Relaxed structures: Fm-3m ZrC(100) on Fm-3m Cu(110)

5 cells of ZrC(100) on 6 of Cu(110), with [031] along [001]; the film is strained by +1.8% and −4.0% in the plane and +0.6% along its normal. The learned potential PET-MAD placed the film on the substrate, for up to three pairs of terminations. DFT then relaxed up to 6 Å on each side of the interface, with the rest of the substrate held and the rest of the film rigid, and the same atoms of each slab alone.

The interface (25 C, 60 Cu and 25 Zr atoms), relaxed in r2SCAN+rVV10:
110
Lattice="0 7.1388 0 -7.5718 0 0 0 0 35.84" pbc="T T F"
Cu -6.306 1.783 6.537
Cu -3.782 1.783 6.537
Cu -1.258 1.783 6.537
Cu -6.306 5.352 6.537
Cu -3.782 5.352 6.537
Cu -1.258 5.352 6.537
Cu -7.568 3.568 7.672
Cu -5.044 3.568 7.672
Cu -2.52 3.568 7.672
Cu -7.568 7.137 7.672
Cu -5.044 7.137 7.672
Cu -2.52 7.137 7.672
Cu -6.305 1.785 8.969
Cu -3.781 1.785 8.969
Cu -1.257 1.785 8.969
Cu -6.305 5.354 8.969
Cu -3.781 5.354 8.969
Cu -1.257 5.354 8.969
Cu -7.57 0 10.204
Cu -5.046 0 10.204
Cu -2.523 0 10.204
Cu -7.57 3.569 10.204
Cu -5.046 3.569 10.204
Cu -2.523 3.569 10.204
Cu -6.31 1.785 11.443
Cu -3.786 1.785 11.443
Cu -1.262 1.785 11.443
Cu -6.31 5.354 11.443
Cu -3.786 5.354 11.443
Cu -1.262 5.354 11.443
Cu -5.066 0.013 12.715
Cu -2.506 0.019 12.722
Cu -5.063 3.554 12.668
Cu -2.505 3.554 12.724
Cu -0.001 3.59 12.781
Cu -0.012 7.119 12.757
Cu -3.783 5.359 13.801
Cu -3.775 1.769 13.937
Cu -6.367 1.759 13.966
Cu -1.254 1.794 14.027
Cu -6.298 5.387 14.038
Cu -1.284 5.352 14.03
Cu -5.104 3.5 15.073
Cu -2.51 0.008 15.286
Cu -5.076 0.112 15.265
Cu -2.521 3.519 15.273
Cu -0.053 7.086 15.346
Cu 0.001 3.684 15.39
Cu -3.894 5.346 16.059
Cu -1.22 1.75 16.548
Cu -6.42 1.827 16.494
Cu -3.725 1.758 16.454
Cu -1.458 5.257 16.672
Cu -6.238 5.635 16.701
Cu -4.968 3.603 17.402
Cu -7.321 3.833 17.911
Cu -0.362 6.989 17.936
Cu -5.12 0.621 18.011
Cu -2.414 3.182 17.974
Cu -3.596 5.521 18.216
C -5.194 1.133 19.937
Zr -7.471 1.869 19.945
C -2.191 2.614 19.919
C -6.742 3.998 19.889
C -0.657 6.889 19.912
Zr -2.913 0.471 19.983
Zr -4.444 3.281 20.027
Zr -1.415 4.757 20.021
Zr -5.968 6.119 19.998
C -3.682 5.454 20.082
C -7.474 1.872 22.239
C -2.922 0.457 22.253
Zr -5.208 1.152 22.3
Zr -2.167 2.586 22.303
C -4.455 3.292 22.266
Zr -6.727 4.007 22.31
C -1.405 4.731 22.27
Zr -3.688 5.447 22.315
C -5.971 6.149 22.258
Zr -0.653 6.879 22.305
Zr -2.931 0.445 24.648
C -5.202 1.159 24.648
Zr -7.474 1.873 24.648
C -2.174 2.586 24.648
Zr -4.445 3.3 24.648
C -6.717 4.014 24.648
Zr -1.416 4.728 24.648
C -3.688 5.442 24.648
Zr -5.959 6.156 24.648
C -0.659 6.87 24.648
C -2.934 0.445 27.018
Zr -5.203 1.159 26.978
C -7.477 1.872 27.018
Zr -2.175 2.587 26.978
C -4.449 3.3 27.018
Zr -6.718 4.014 26.978
C -1.42 4.728 27.018
Zr -3.689 5.442 26.978
C -5.963 6.156 27.018
Zr -0.66 6.87 26.978
Zr -2.934 0.445 29.287
Zr -7.477 1.873 29.287
Zr -4.448 3.3 29.287
Zr -1.419 4.728 29.287
Zr -5.963 6.156 29.287
C -5.202 1.157 29.365
C -2.174 2.585 29.365
C -6.717 4.013 29.365
C -3.688 5.441 29.365
C -0.659 6.868 29.365

The strained slab of Fm-3m ZrC(100) alone (25 C and 25 Zr atoms), relaxed in r2SCAN+rVV10:
50
Lattice="0 7.1388 0 -7.5718 0 0 0 0 23.04" pbc="T T F"
C -5.204 1.157 6.839
C -2.176 2.584 6.839
C -6.719 4.012 6.839
C -3.69 5.44 6.839
C -0.661 6.868 6.839
Zr -2.933 0.443 6.868
Zr -7.476 1.871 6.868
Zr -4.447 3.298 6.868
Zr -1.418 4.726 6.868
Zr -5.962 6.154 6.868
C -2.933 0.443 9.143
C -7.476 1.871 9.143
C -4.447 3.298 9.142
C -1.418 4.726 9.143
C -5.962 6.154 9.142
Zr -5.204 1.157 9.167
Zr -2.176 2.585 9.167
Zr -6.719 4.012 9.167
Zr -3.69 5.44 9.167
Zr -0.661 6.868 9.167
Zr -2.933 0.443 11.52
C -5.205 1.157 11.52
Zr -7.476 1.871 11.52
C -2.176 2.585 11.52
Zr -4.447 3.298 11.52
C -6.719 4.012 11.52
Zr -1.419 4.726 11.52
C -3.69 5.44 11.52
Zr -5.962 6.154 11.52
C -0.661 6.868 11.52
C -2.936 0.443 13.891
Zr -5.205 1.157 13.851
C -7.479 1.871 13.891
Zr -2.177 2.585 13.851
C -4.451 3.298 13.891
Zr -6.72 4.013 13.851
C -1.422 4.726 13.891
Zr -3.691 5.441 13.851
C -5.965 6.154 13.891
Zr -0.662 6.868 13.851
Zr -2.936 0.443 16.16
C -5.205 1.156 16.238
Zr -7.479 1.871 16.16
C -2.176 2.583 16.238
Zr -4.45 3.299 16.16
C -6.719 4.011 16.238
Zr -1.422 4.726 16.16
C -3.69 5.439 16.238
Zr -5.965 6.154 16.16
C -0.661 6.867 16.238
